Relaxed structures from a DFT study of an O vacancy near the interface of monoclinic HfO2(001) on amorphous SiO2

They can include metastable forms and reference structures, such as a clean host or a free molecule. Learned potentials proposed many of the starting structures, and made any amorphous part.

A reaction's end (HHf50O177Si39, charge +1), relaxed in HSE06:
267
Lattice="11.4649 0 0 0.1224 11.5557 0 0 0 26.6217" pbc="T T T"
O 10.496 1.837 0.112
O 0.528 4.085 0.056
O 2.881 8.649 0.097
O 7.938 8.837 0.107
O 3.452 11.33 0.105
O 1.186 6.742 0.218
O 6.152 4.154 0.319
O 2.785 2.303 0.523
O 9.631 5.303 0.526
O 0.591 9.311 0.517
O 7.457 0.261 0.63
Hf 5.692 11.406 0.659
O 5.459 7.012 0.771
Hf 3.547 6.785 0.936
Hf 9.999 9.018 0.969
Hf 0.785 2.238 1.221
Hf 7.754 4.495 1.252
Hf 9.127 0.795 1.407
Hf 4.719 3.196 1.388
Hf 0.124 5.591 1.579
Hf 2.404 10.103 1.554
Hf 6.818 8.004 1.676
O 1.192 0.319 1.79
O 8.307 2.692 1.824
O 3.607 4.908 1.766
O 5.834 9.735 1.887
O 10.626 7.358 2.014
O 5.465 1.458 2.372
O 10.127 10.697 2.413
O 0.902 3.783 2.546
O 7.743 6.175 2.474
O 3.28 8.358 2.575
O 10.821 1.752 2.745
O 8.613 8.676 2.723
O 6.302 4.03 2.836
O 1.662 6.275 2.831
O 3.841 10.963 2.81
O 3.535 2.858 3.231
O 10.317 5.118 3.231
O 8.146 0.565 3.291
O 1.241 9.739 3.277
O 5.893 7.591 3.507
Hf 0.211 0.003 3.653
Hf 7.141 2.294 3.681
Hf 2.614 4.623 3.687
Hf 9.486 6.969 3.703
Hf 4.829 9.349 3.747
Hf 3.966 1.062 4.028
Hf 1.764 7.934 4.123
Hf 8.666 10.307 4.094
Hf 10.848 3.357 4.152
Hf 6.315 5.695 4.177
O 1.93 0.797 4.417
O 8.848 3.042 4.521
O 4.317 5.4 4.483
O 6.651 10.05 4.45
O 11.219 7.561 4.575
O 5.857 1.322 5.043
O 1.295 3.637 5.106
O 8.212 5.936 5.13
O 10.543 10.551 5.07
O 3.634 8.251 5.166
O 11.141 1.465 5.345
O 6.601 3.786 5.393
O 2.057 6.074 5.416
O 8.944 8.388 5.378
O 4.378 10.717 5.376
O 3.592 2.051 5.905
O 1.359 8.977 5.926
O 8.276 11.303 5.93
O 10.49 4.388 5.963
O 5.955 6.586 6.08
Hf 1.588 1.749 6.273
Hf 8.477 4.065 6.344
Hf 10.85 8.62 6.329
Hf 6.279 10.962 6.28
Hf 3.921 6.349 6.362
Hf 9.899 0.417 6.715
Hf 5.317 2.758 6.707
Hf 3.094 9.657 6.74
Hf 0.768 5.063 6.782
Hf 7.694 7.368 6.79
O 2.143 11.451 7.04
O 8.97 2.231 7.147
O 4.355 4.533 7.137
O 6.677 9.122 7.089
O 11.31 6.858 7.243
O 6.206 1.044 7.67
O 1.643 3.358 7.717
O 10.884 10.275 7.683
O 8.557 5.665 7.786
O 3.997 7.955 7.77
O 0.1 1.287 7.953
O 7.024 3.625 8
O 2.44 5.918 8.042
O 9.356 8.207 8.032
O 4.779 10.513 8.012
O 8.795 0.046 8.532
O 4.281 2.45 8.528
O 2.013 9.304 8.514
O 11.144 4.704 8.621
O 6.721 7.093 8.753
Hf 7.92 1.882 8.898
Hf 5.568 8.752 8.932
Hf 1.123 11.137 8.868
Hf 3.312 4.219 8.971
Hf 10.227 6.5 9.054
H 7.376 10.64 9.076
Hf 4.684 0.642 9.277
Hf 0.163 2.892 9.378
Hf 7.094 5.209 9.447
Hf 9.544 9.794 9.373
Hf 2.459 7.55 9.463
O 7.348 9.794 9.559
O 2.715 0.291 9.651
O 5.091 4.907 9.847
O 9.635 2.433 9.875
O 0.517 7.092 9.941
O 11.34 10.131 10.227
O 6.576 0.795 10.27
O 2.019 3.181 10.307
O 8.96 5.403 10.428
O 4.412 7.75 10.378
O 7.335 3.276 10.529
O 0.47 0.994 10.556
O 2.836 5.599 10.648
O 9.703 7.967 10.685
O 4.325 1.659 11.055
O 2.147 8.793 11.124
O 9.004 10.913 11.118
O 11.246 3.865 11.253
Hf 2.33 1.194 11.537
O 6.711 6.057 11.524
Hf 9.221 3.619 11.594
Hf 7.06 10.495 11.645
Hf 4.71 5.882 11.653
Hf 0.154 8.243 11.733
Hf 6.131 2.196 11.806
Hf 3.949 9.411 11.864
Hf 10.768 11.535 11.857
Hf 1.553 4.579 12.039
O 7.443 8.694 12.143
O 3.086 11.093 12.241
Hf 8.416 6.997 12.338
O 5.014 3.851 12.504
O 1.475 6.859 12.604
O 11.012 9.825 12.712
O 9.649 1.641 12.815
O 2.543 2.879 12.846
O 7.223 0.666 12.892
O 7.622 3.059 13.043
O 4.051 7.646 12.974
O 0.747 0.631 13.139
O 9.327 4.938 13.095
O 10.484 7.042 13.121
O 5.469 10.51 13.069
O 3.282 5.356 13.291
O 4.776 1.589 13.583
Si 3.99 3.103 13.554
O 0.454 4.751 13.643
Si 2.742 6.864 13.602
Si 8.261 1.704 13.667
Si 10.581 5.571 13.927
Si 5.034 0.052 14.237
O 8.066 7.008 14.302
O 1.624 9.827 14.263
Si 0.859 11.284 14.475
O 3.886 3.48 15.07
O 2.347 7.42 15.066
O 3.928 11.034 15.061
O 10.812 11.034 15.051
O 8.202 1.68 15.283
O 6.142 0.256 15.375
O 10.413 5.401 15.524
Si 1.634 8.804 15.533
O 8.98 9.134 15.532
O 1.542 0.418 15.715
Si 8.228 7.694 15.741
O 11.546 8.647 15.927
Si 10.373 9.781 16.001
Si 6.888 1.386 16.247
Si 2.919 11.127 16.308
O 6 2.739 16.437
O 6.77 7.887 16.383
Si 4.605 3.579 16.502
O 2.459 9.606 16.683
O 4.767 5.159 16.76
O 9.022 6.902 16.937
Si 10.25 5.863 17.065
O 3.538 2.974 17.536
O 10.258 10.316 17.499
O 3.446 0.332 17.556
O 0.139 6.587 17.569
O 4.579 7.706 17.629
O 7.197 0.77 17.701
Si 6.086 8.313 17.769
Si 4.192 6.153 17.913
O 6.314 9.898 17.877
O 2.611 6.008 18.093
O 10.01 4.692 18.198
Si 3.09 1.687 18.383
O 1.515 1.683 18.694
Si 7.034 11.073 18.722
Si 1.198 6.376 18.764
Si 10.074 10.58 19.069
O 4.961 5.661 19.242
O 6.66 7.671 19.154
O 10.743 0.372 19.444
O 8.476 10.678 19.357
O 1.34 7.715 19.634
O 3.989 1.719 19.702
Si 10.71 4.379 19.664
O 0.652 5.18 19.7
Si 0.39 1.463 19.843
O 10.757 9.38 19.918
O 5.961 11.379 19.884
O 11.027 2.833 19.958
Si 6.137 6.422 20.036
O 7.37 5.436 20.308
Si 0.735 8.916 20.5
O 1.823 10.125 20.46
Si 4.828 0.777 20.699
O 9.789 4.854 20.907
O 1.185 1.002 21.2
O 5.84 1.708 21.528
Si 8.325 5.006 21.537
O 5.463 6.82 21.465
Si 2.199 11.239 21.588
O 3.804 11.543 21.563
O 5.23 4.194 21.987
O 7.753 3.591 22.144
O 0.553 8.479 22.053
Si 6.253 3 22.375
Si 5.036 5.702 22.553
O 8.295 6.188 22.67
O 1.714 10.611 23.024
O 3.545 5.822 23.1
Si 0.751 9.332 23.409
O 6.002 5.847 23.842
O 6.064 2.48 23.908
Si 7.4 6.607 23.969
O 10.782 9.806 23.963
O 7.13 8.17 24.242
O 10.141 0.696 24.34
O 11.237 2.983 24.423
O 1.714 4.671 24.367
O 8.287 10.414 24.501
O 3.533 1.433 24.596
Si 3.223 5.172 24.553
O 1.341 8.41 24.599
O 10.719 5.501 24.764
Si 9.814 10.763 24.805
Si 4.811 2.433 24.9
O 4.143 3.89 24.942
Si 0.336 4.356 25.066
Si 11.096 1.613 25.213
O 8.151 6.028 25.288
Si 7.282 9.409 25.286
O 1.133 1.087 25.694
O 3.451 6.219 25.705
O 5.952 10.194 25.711
Si 9.683 6.21 25.771
Si 2.77 1.101 25.987
O 10.144 7.714 26.02
Si 1.384 8.22 26.194
O 5.21 1.828 26.374
O 9.973 10.764 26.427
